Relaxed structures: Pm-3m KMgH3(100) on Fm-3m LiH(100)

2 cells of KMgH3(100) on 4 of LiH(100), with [01-1] along [011]; the film is strained by +0.4% and +0.4% in the plane and −0.1% along its normal. The learned potential PET-MAD placed the film on the substrate, for up to three pairs of terminations. DFT then relaxed up to 6 Å on each side of the interface, with the rest of the substrate held and the rest of the film rigid, and the same atoms of each slab alone.

The interface (66 H, 10 K, 36 Li and 10 Mg atoms), relaxed in r2SCAN+rVV10:
122
Lattice="5.6441 0 0 0 5.6441 0 0 0 51.2" pbc="T T F"
H 1.411 1.412 6.572
H 4.234 1.412 6.572
Li 2.821 2.821 6.635
Li 5.643 2.821 6.635
H 1.411 4.234 6.572
H 4.234 4.234 6.572
Li 2.821 5.643 6.635
Li 5.643 5.643 6.635
H 0.001 0.001 8.559
H 2.823 0.001 8.559
Li 1.409 1.412 8.555
Li 4.231 1.412 8.555
H 0.001 2.823 8.559
H 2.823 2.823 8.559
Li 1.409 4.234 8.555
Li 4.231 4.234 8.555
Li 0 0 10.537
Li 2.822 0 10.537
H 1.411 1.411 10.537
H 4.233 1.411 10.537
Li 0 2.822 10.537
Li 2.822 2.822 10.537
H 1.411 4.233 10.537
H 4.233 4.233 10.537
H 0 0 12.533
H 2.822 0 12.533
Li 1.411 1.411 12.533
Li 4.233 1.411 12.533
H 0 2.822 12.533
H 2.822 2.822 12.533
Li 1.411 4.233 12.533
Li 4.233 4.233 12.533
Li 0 0 14.528
Li 2.822 0 14.528
H 1.411 1.411 14.528
H 4.233 1.411 14.528
Li 0 2.822 14.528
Li 2.822 2.822 14.528
H 1.411 4.233 14.528
H 4.233 4.233 14.528
H 0 0 16.524
H 2.822 0 16.524
Li 1.411 1.411 16.524
Li 4.233 1.411 16.524
H 0 2.822 16.524
H 2.822 2.822 16.524
Li 1.411 4.233 16.524
Li 4.233 4.233 16.524
H 1.405 1.407 18.503
H 4.239 1.407 18.503
Li 0 2.821 18.504
Li 2.822 2.821 18.491
H 1.405 4.235 18.503
H 4.239 4.235 18.503
Li 0 5.643 18.486
Li 2.822 5.643 18.497
H 2.823 2.819 20.411
Li 1.417 1.368 20.475
Li 4.227 1.368 20.475
H 0.001 2.819 20.483
Li 1.417 4.271 20.475
Li 4.228 4.271 20.475
H 0.001 5.642 20.516
H 2.822 5.642 20.452
Li 2.822 2.82 22.175
Li 0 2.819 22.365
H 1.42 1.459 22.516
H 4.224 1.459 22.517
H 1.419 4.176 22.509
H 4.225 4.177 22.51
Li 0 5.64 22.511
Li 2.822 5.633 22.855
H 2.818 5.619 24.764
K 2.817 2.79 24.865
Mg 2.816 5.613 26.636
H 1.394 1.451 26.754
H 4.236 1.451 26.756
H 1.396 4.129 26.753
H 4.237 4.129 26.751
Mg 5.638 2.79 26.96
H 2.816 5.611 28.709
K 5.638 5.612 28.696
K 2.816 2.79 28.75
H 5.638 2.791 28.825
H 1.405 1.379 30.743
H 4.227 1.379 30.743
Mg 5.638 2.79 30.743
H 1.405 4.201 30.743
H 4.227 4.201 30.743
Mg 2.816 5.612 30.743
K 2.816 2.79 32.729
H 5.638 2.79 32.729
H 2.816 5.612 32.729
K 5.638 5.612 32.729
H 1.405 1.379 34.715
H 4.227 1.379 34.715
Mg 5.638 2.79 34.715
H 1.405 4.201 34.715
H 4.227 4.201 34.715
Mg 2.816 5.612 34.715
K 2.816 2.79 36.7
H 5.638 2.79 36.7
H 2.816 5.612 36.7
K 5.638 5.612 36.7
H 1.405 1.379 38.686
H 4.227 1.379 38.686
Mg 5.638 2.79 38.686
H 1.405 4.201 38.686
H 4.227 4.201 38.686
Mg 2.816 5.612 38.686
H 2.814 5.613 40.589
K 2.812 2.788 40.719
H 5.636 2.79 40.709
K 5.637 5.611 40.677
Mg 2.815 5.607 42.45
H 1.414 1.295 42.665
H 4.217 1.293 42.658
H 1.408 4.28 42.657
H 4.214 4.28 42.664
Mg 5.637 2.786 42.806
K 5.637 5.608 44.617
H 5.63 2.782 44.682

The strained slab of Pm-3m KMgH3(100) alone (30 H, 10 K and 10 Mg atoms), relaxed in r2SCAN+rVV10:
50
Lattice="5.6441 0 0 0 5.6441 0 0 0 33.6" pbc="T T F"
H 2.809 5.605 6.813
K 2.814 2.784 6.885
Mg 2.814 5.607 8.697
H 1.393 1.455 8.827
H 4.233 1.456 8.83
H 1.395 4.115 8.83
H 4.235 4.115 8.828
Mg 5.636 2.785 9.065
K 2.815 2.786 10.835
H 2.815 5.609 10.787
K 5.636 5.609 10.79
H 5.637 2.787 10.917
H 1.405 1.376 12.827
H 4.227 1.376 12.827
Mg 5.638 2.787 12.827
H 1.405 4.198 12.827
H 4.227 4.198 12.827
Mg 2.816 5.609 12.827
K 2.816 2.787 14.813
H 5.638 2.787 14.813
H 2.816 5.609 14.813
K 5.638 5.609 14.813
H 1.405 1.376 16.798
H 4.227 1.376 16.798
Mg 5.638 2.787 16.798
H 1.405 4.198 16.798
H 4.227 4.198 16.798
Mg 2.816 5.609 16.798
K 2.816 2.787 18.784
H 5.638 2.787 18.784
H 2.816 5.609 18.784
K 5.638 5.609 18.784
H 1.405 1.376 20.77
H 4.227 1.376 20.77
Mg 5.638 2.787 20.77
H 1.405 4.198 20.77
H 4.227 4.198 20.77
Mg 2.816 5.609 20.77
H 2.814 5.61 22.673
K 2.812 2.786 22.803
H 5.636 2.788 22.793
K 5.637 5.609 22.76
Mg 2.815 5.604 24.534
H 1.414 1.292 24.749
H 4.217 1.29 24.742
H 1.408 4.278 24.741
H 4.214 4.278 24.748
Mg 5.637 2.783 24.89
K 5.637 5.605 26.701
H 5.63 2.78 26.766
